Relaxed crystal structures

SrCd2ZnSe4 (I-4), relaxed in r2SCAN+rVV10:
{"group": "I-4", "cell": {"a": 6.181, "c": 12.322}, "sites": [["Sr", "2a", 0, 0, 0], ["Cd", "2b", 0, 0, 0.5], ["Cd", "2c", 0, 0.5, 0.25], ["Zn", "2d", 0, 0.5, 0.75], ["Se", "8g", 0.2579, 0.2857, 0.8593]]}

CaCd2ZnSe4 (I-42m), relaxed in r2SCAN+rVV10:
{"group": "I-42m", "cell": {"a": 6.237, "c": 11.564}, "sites": [["Ca", "2a", 0, 0, 0], ["Zn", "2b", 0, 0, 0.5], ["Cd", "4d", 0, 0.5, 0.25], ["Se", "8i", 0.2749, 0.2749, 0.1236]]}
